Relaxed surfaces of Ba3SrTa2O9 (P-3m1)

Miller indices refer to the conventional cell with roughly a = 6.0 Å, c = 7.6 Å. A slab's termination, or an adsorbate's site, needn't be the most stable one. Unless it was free, the lattice is the bulk crystal's, which may come from another functional.

A (0001) slab (6 Ba, 18 O, 2 Sr and 4 Ta atoms), relaxed in r2SCAN with the first 12 atoms held:
30
Lattice="5.9621 0 0 0 10.3266 0 0 0 23.3715" pbc="T T F"
Ta 0 3.442 9.189
Ta 2.981 8.606 9.189
Ba 0 0 10.436
O 2.981 0 10.436
O 1.491 2.582 10.436
O 4.472 2.582 10.436
O 0 5.163 10.436
Ba 2.981 5.163 10.436
O 1.491 7.745 10.436
O 4.472 7.745 10.436
Ta 2.981 1.721 11.682
Ta 0 6.884 11.682
Sr 0.001 10.299 6.824
O 0.007 1.795 8.132
O 1.565 9.445 8.146
O 4.39 9.456 8.144
Ba 2.98 2.05 8.249
O 1.407 4.235 8.247
O 4.554 4.228 8.243
Ba 5.961 6.654 8.22
O 2.984 7.022 8.238
O 1.572 0.929 12.624
O 4.387 0.936 12.629
Ba 0.002 3.114 12.622
O 0.02 8.468 12.633
O 2.975 3.369 12.738
O 1.414 6.038 12.724
O 4.551 6.042 12.73
Ba 2.948 8.836 12.652
Sr 2.981 5.191 14.047

A (0001) slab (6 Ba, 18 O, 2 Sr and 4 Ta atoms), relaxed in r2SCAN with the first 9 atoms held:
30
Lattice="5.9621 0 0 0 10.3266 0 0 0 23.3715" pbc="T T F"
Sr 0.001 10.299 6.824
O 0.007 1.795 8.133
O 1.565 9.445 8.146
O 4.39 9.456 8.144
Ba 2.98 2.05 8.249
O 1.407 4.235 8.247
O 4.554 4.228 8.244
Ba 5.961 6.654 8.22
O 2.984 7.022 8.238
Ta 0 3.446 9.175
Ta 2.98 8.609 9.151
Ba 2.976 5.217 10.338
O 2.978 0.023 10.458
O 1.489 2.581 10.456
O 4.475 2.576 10.456
O 5.959 5.147 10.467
O 1.488 7.759 10.461
O 4.478 7.765 10.466
Ba 5.96 10.298 10.582
Ta 2.983 1.688 11.765
Ta 5.956 6.942 11.784
Ba 0.003 3.194 12.58
O 1.566 0.914 12.688
O 4.39 0.909 12.692
O 0.023 8.524 12.705
Ba 2.956 8.802 12.666
O 2.982 3.366 12.777
O 1.409 6.087 12.787
O 4.54 6.104 12.793
Sr 2.977 5.178 14.078

A (0001) slab with H2O added as an adsorbate (6 Ba, 2 H, 19 O, 2 Sr and 4 Ta atoms), relaxed in r2SCAN with the first 9 atoms held:
33
Lattice="5.9621 0 0 0 10.3266 0 0 0 23.3715" pbc="T T F"
Sr 0.001 10.299 6.824
O 0.007 1.795 8.133
O 1.565 9.445 8.146
O 4.39 9.456 8.144
Ba 2.98 2.05 8.249
O 1.407 4.235 8.247
O 4.554 4.228 8.244
Ba 5.961 6.654 8.22
O 2.984 7.022 8.238
Ta 0.001 3.441 9.176
Ta 2.977 8.617 9.152
Ba 2.989 5.204 10.324
O 3.009 0.012 10.448
O 1.466 2.538 10.443
O 1.402 7.813 10.411
O 4.449 2.6 10.452
O 0.035 5.145 10.474
O 4.439 7.682 10.498
Ba 5.946 10.304 10.589
Ta 0.068 6.929 11.739
Ta 2.954 1.701 11.766
Ba 5.926 3.176 12.609
O 1.666 6.321 12.645
O 1.577 0.843 12.673
O 4.398 0.972 12.69
O 5.806 8.451 12.748
Ba 2.992 8.827 12.725
O 2.865 3.375 12.763
O 4.871 5.833 12.928
Sr 2.955 5.217 14.104
H 4.822 6.717 14.118
O 4.444 7.161 14.997
H 4.997 7.945 15.077

A (0001) slab with H2O added as an adsorbate (6 Ba, 2 H, 19 O, 2 Sr and 4 Ta atoms), relaxed in r2SCAN with the first 9 atoms held:
33
Lattice="5.9621 0 0 0 10.3266 0 0 0 23.3715" pbc="T T F"
Sr 0.001 10.299 6.824
O 0.007 1.795 8.133
O 1.565 9.445 8.146
O 4.39 9.456 8.144
Ba 2.98 2.05 8.249
O 1.407 4.235 8.247
O 4.554 4.228 8.244
Ba 5.961 6.654 8.22
O 2.984 7.022 8.238
Ta 3.001 8.624 9.141
Ta 5.959 3.441 9.193
O 1.482 2.528 10.414
O 4.456 2.554 10.429
Ba 3 5.179 10.352
O 1.4 7.75 10.399
O 5.932 5.157 10.505
O 4.398 7.698 10.504
O 2.963 10.296 10.459
Ba 0.005 0.033 10.578
Ta 2.934 1.702 11.747
Ta 0.128 7 11.686
O 5.892 8.545 12.648
O 1.55 0.892 12.68
O 4.361 0.92 12.673
O 2.912 3.389 12.684
Ba 3.125 8.836 12.738
Ba 5.879 3.111 12.764
O 1.471 6.214 12.765
O 4.593 6.114 12.968
H 5.159 5.92 13.74
Sr 2.864 5.008 14.258
O 5.202 4.481 15.065
H 5.4 4.252 15.976

A (0001) slab with H2O added as an adsorbate (6 Ba, 2 H, 19 O, 2 Sr and 4 Ta atoms), relaxed in r2SCAN with the first 9 atoms held:
33
Lattice="5.9621 0 0 0 10.3266 0 0 0 23.3715" pbc="T T F"
Sr 0.001 10.299 6.824
O 0.007 1.795 8.133
O 1.565 9.445 8.146
O 4.39 9.456 8.144
Ba 2.98 2.05 8.249
O 1.407 4.235 8.247
O 4.554 4.228 8.244
Ba 5.961 6.654 8.22
O 2.984 7.022 8.238
Ta 0.002 3.408 9.161
Ta 2.955 8.62 9.169
O 3.017 0.081 10.396
O 0.07 5.226 10.424
Ba 2.98 5.175 10.352
O 1.458 7.857 10.441
O 1.454 2.584 10.452
O 4.478 2.657 10.476
O 4.52 7.728 10.515
Ba 5.937 10.288 10.578
Ta 0.011 6.764 11.67
Ta 2.955 1.704 11.786
O 1.565 6.255 12.613
O 1.562 0.834 12.66
O 4.398 0.955 12.689
Ba 5.943 3.119 12.676
O 2.852 3.36 12.786
O 4.767 5.828 12.765
O 5.802 8.502 12.792
Ba 2.954 8.791 12.822
H 0.011 8.47 13.737
Sr 2.991 5.363 14.18
O 2.989 7.492 15.185
H 3.082 8.008 15.987

A (0001) slab with H2O added as an adsorbate (6 Ba, 2 H, 19 O, 2 Sr and 4 Ta atoms), relaxed in r2SCAN with the first 9 atoms held:
33
Lattice="5.9621 0 0 0 10.3266 0 0 0 23.3715" pbc="T T F"
Sr 0.001 10.299 6.824
O 0.007 1.795 8.133
O 1.565 9.445 8.146
O 4.39 9.456 8.144
Ba 2.98 2.05 8.249
O 1.407 4.235 8.247
O 4.554 4.228 8.244
Ba 5.961 6.654 8.22
O 2.984 7.022 8.238
Ta 2.995 8.625 9.143
Ta 5.958 3.439 9.192
Ba 2.998 5.177 10.337
O 1.473 2.538 10.429
O 4.444 2.545 10.407
O 1.333 7.783 10.357
O 5.926 5.158 10.517
O 4.358 7.666 10.536
O 2.977 10.294 10.455
Ba 0.015 0.031 10.584
Ta 2.961 1.716 11.749
Ta 0.124 6.993 11.683
O 1.618 6.321 12.647
O 1.582 0.875 12.67
O 4.385 0.935 12.673
O 2.948 3.397 12.69
O 5.844 8.524 12.658
Ba 3.11 8.853 12.742
Ba 5.92 3.108 12.767
O 4.782 5.975 13.107
H 5.401 5.839 13.848
Sr 2.732 5.071 14.227
O 0.493 4.519 15.056
H 0.258 4.214 15.935

A (0001) slab (6 Ba, 18 O, 2 Sr and 4 Ta atoms), relaxed in r2SCAN with the first 9 atoms held:
30
Lattice="5.9621 0 0 0 10.3266 0 0 0 23.3715" pbc="T T F"
Sr 0.001 10.299 6.824
O 0.007 1.795 8.133
O 1.565 9.445 8.146
O 4.39 9.456 8.144
Ba 2.98 2.05 8.249
O 1.407 4.235 8.247
O 4.554 4.228 8.244
Ba 5.961 6.654 8.22
O 2.984 7.022 8.238
Ta 0.003 3.444 9.177
Ta 2.976 8.608 9.155
Ba 2.987 5.213 10.316
O 1.463 2.531 10.437
O 1.431 7.823 10.436
O 3.024 0.024 10.455
O 4.444 2.614 10.457
O 0.063 5.149 10.469
O 4.439 7.686 10.486
Ba 5.955 10.294 10.579
Ta 2.959 1.698 11.758
Ta 0.039 6.93 11.791
Ba 5.946 3.179 12.592
O 1.585 0.838 12.67
O 4.399 1.006 12.71
O 1.634 6.357 12.729
O 5.762 8.493 12.718
Ba 3.016 8.828 12.675
O 2.822 3.383 12.753
O 4.822 5.833 12.877
Sr 3.017 5.197 14.043

A (0001) slab with NH3 added as an adsorbate (6 Ba, 3 H, 1 N, 18 O, 2 Sr and 4 Ta atoms), relaxed in r2SCAN with the first 9 atoms held:
34
Lattice="5.9621 0 0 0 10.3266 0 0 0 23.3715" pbc="T T F"
Sr 0.001 10.299 6.824
O 0.007 1.795 8.133
O 1.565 9.445 8.146
O 4.39 9.456 8.144
Ba 2.98 2.05 8.249
O 1.407 4.235 8.247
O 4.554 4.228 8.244
Ba 5.961 6.654 8.22
O 2.984 7.022 8.238
Ta 5.96 3.459 9.184
Ta 2.984 8.585 9.153
O 2.934 0.103 10.395
Ba 2.96 5.231 10.37
O 5.894 5.211 10.424
O 4.479 2.605 10.491
O 1.526 2.674 10.497
O 1.55 7.738 10.472
O 4.486 7.867 10.458
Ba 0.009 10.244 10.563
Ta 3 1.618 11.668
Ta 5.92 6.883 11.816
O 4.371 0.828 12.633
O 1.575 0.966 12.667
Ba 0.035 3.121 12.703
O 4.354 6.309 12.741
O 0.219 8.478 12.698
Ba 2.94 8.795 12.69
O 1.189 5.813 12.806
O 3.098 3.327 12.906
H 3.078 3.02 13.888
Sr 2.914 5.354 14.276
N 3.08 3.308 15.603
H 2.285 2.828 16.02
H 3.868 2.775 15.964

A (0001) slab with NH3 added as an adsorbate (6 Ba, 3 H, 1 N, 18 O, 2 Sr and 4 Ta atoms), relaxed in r2SCAN with the first 9 atoms held:
34
Lattice="5.9621 0 0 0 10.3266 0 0 0 23.3715" pbc="T T F"
Sr 0.001 10.299 6.824
O 0.007 1.795 8.133
O 1.565 9.445 8.146
O 4.39 9.456 8.144
Ba 2.98 2.05 8.249
O 1.407 4.235 8.247
O 4.554 4.228 8.244
Ba 5.961 6.654 8.22
O 2.984 7.022 8.238
Ta 5.957 3.439 9.169
Ta 2.977 8.601 9.157
Ba 2.96 5.221 10.336
O 4.512 2.492 10.404
O 2.902 0.035 10.487
O 1.507 2.602 10.46
O 5.885 5.158 10.474
O 1.533 7.701 10.468
O 4.516 7.826 10.461
Ba 0.015 10.309 10.591
Ta 3.025 1.71 11.743
Ta 5.912 6.935 11.81
Ba 0.006 3.275 12.568
O 3.229 3.44 12.62
O 4.383 0.86 12.686
O 0.225 8.518 12.702
Ba 2.946 8.796 12.677
O 1.602 1.129 12.833
O 1.202 5.871 12.83
O 4.374 6.351 12.809
Sr 2.906 5.102 14.089
H 1.915 1.988 14.416
N 2.142 2.562 15.263
H 3.099 2.271 15.449
H 1.598 2.17 16.026

A (0001) slab (6 Ba, 18 O, 2 Sr and 4 Ta atoms), relaxed in r2SCAN with the first 9 atoms held:
30
Lattice="5.9621 0 0 0 10.3266 0 0 0 23.3715" pbc="T T F"
Sr 0.001 10.299 6.824
O 0.007 1.795 8.133
O 1.565 9.445 8.146
O 4.39 9.456 8.144
Ba 2.98 2.05 8.249
O 1.407 4.235 8.247
O 4.554 4.228 8.244
Ba 5.961 6.654 8.22
O 2.984 7.022 8.238
Ta 5.959 3.444 9.177
Ta 2.986 8.608 9.155
Ba 2.967 5.214 10.313
O 2.933 0.035 10.449
O 4.505 2.536 10.439
O 4.538 7.832 10.434
O 1.52 2.623 10.457
O 5.898 5.162 10.466
O 1.536 7.683 10.493
Ba 0.009 10.293 10.58
Ta 3.004 1.701 11.756
Ta 5.913 6.926 11.792
Ba 0.019 3.177 12.596
O 4.374 0.841 12.671
O 1.56 1.009 12.705
O 4.304 6.377 12.723
O 0.215 8.487 12.718
Ba 2.93 8.836 12.677
O 3.136 3.386 12.75
O 1.111 5.821 12.892
Sr 2.936 5.201 14.038
